Relaxed structures: InAs/Al0.5625Ga0.4375As0.4375Sb0.5625 on InP(001)

Each layer is strained to the substrate's lattice, and an alloy is one quasirandom cell.

A superlattice of the two layers (Al14As34Ga10In24Sb14), relaxed in r2SCAN:
96
Lattice="8.3226 0 0 0 8.3226 0 0 0 36.8199" pbc="T T T"
In 0.002 0.007 0.741
In 0.029 4.159 0.698
In 4.14 4.181 0.875
In 4.172 8.305 0.918
As 6.294 4.168 2.34
As 2.033 4.166 2.389
As 2.036 8.319 2.394
As 6.299 8.316 2.397
In 6.271 2.097 3.944
In 2.061 2.082 3.961
In 2.054 6.243 3.97
In 6.276 6.225 3.956
As 4.17 2.085 5.504
As 4.168 6.239 5.507
As -0.001 2.085 5.555
As 0 6.238 5.567
In 0 0.004 7.125
In 4.165 0.001 7.088
In 0.003 4.158 7.131
In 4.164 4.161 7.093
As 2.092 0.001 8.686
As 6.234 0.001 8.685
As 2.093 4.16 8.686
As 6.234 4.16 8.685
In 2.084 2.083 10.265
In 6.24 2.081 10.26
In 2.082 6.239 10.263
In 6.242 6.241 10.258
As 4.165 2.086 11.838
As 8.32 2.087 11.839
As 4.165 6.234 11.833
As 8.32 6.236 11.84
In -0.001 0.001 13.409
In 4.174 4.162 13.419
In 8.307 4.16 13.432
In 4.161 8.32 13.394
As 2.087 4.161 14.982
As 6.231 4.161 15.031
As 2.089 8.32 14.97
As 6.233 8.322 14.975
In 2.098 2.074 16.544
In 2.092 6.247 16.547
In 6.221 2.05 16.582
In 6.224 6.272 16.582
As 0.016 2.056 18.123
As 0.013 6.26 18.125
As 4.14 2.058 18.19
As 4.141 6.265 18.186
Al 0.008 4.159 19.417
Al 4.152 4.163 19.497
Ga 0.06 8.319 19.505
Ga 4.075 -0.001 19.593
Sb 6.28 4.169 21.047
As 2.025 8.317 20.996
Sb 2.044 4.167 21.054
Sb 6.272 8.314 21.057
Al 1.966 1.952 22.488
Al 1.98 6.371 22.514
Ga 6.352 2.082 22.608
Al 6.358 6.238 22.661
As 0.041 2.045 24.031
Sb 4.132 2.05 24.004
As 0.054 6.28 24.059
Sb 4.125 6.282 24.072
Al 0.102 4.152 25.372
Al 0.01 0.013 25.473
Ga 4.169 0.041 25.647
Al 4.025 4.134 25.574
As 2.037 0.027 26.917
As 6.296 0.025 26.925
As 2.004 4.129 26.941
Sb 6.28 4.146 26.943
Al 2.057 6.254 28.235
Ga 6.348 1.966 28.441
Ga 1.988 2.058 28.356
Ga 6.258 6.366 28.368
As 0.038 2.023 29.863
Sb 4.138 2.041 29.885
Sb 0.035 6.277 29.883
Sb 4.121 6.287 29.876
Al 0.006 4.036 31.264
Ga 0.1 0.09 31.398
Al 4.167 4.165 31.422
Ga 4.037 0.005 31.529
Sb 6.281 0.019 32.923
Sb 2.025 4.147 32.93
Sb 6.308 4.141 32.934
As 2.014 0.026 32.957
Al 1.98 1.988 34.449
Al 1.957 6.346 34.408
Ga 6.334 2.073 34.525
Al 6.384 6.248 34.506
As 0.019 2.061 35.929
Sb 4.145 2.06 35.949
As 0.036 6.266 35.935
Sb 4.146 6.266 35.889
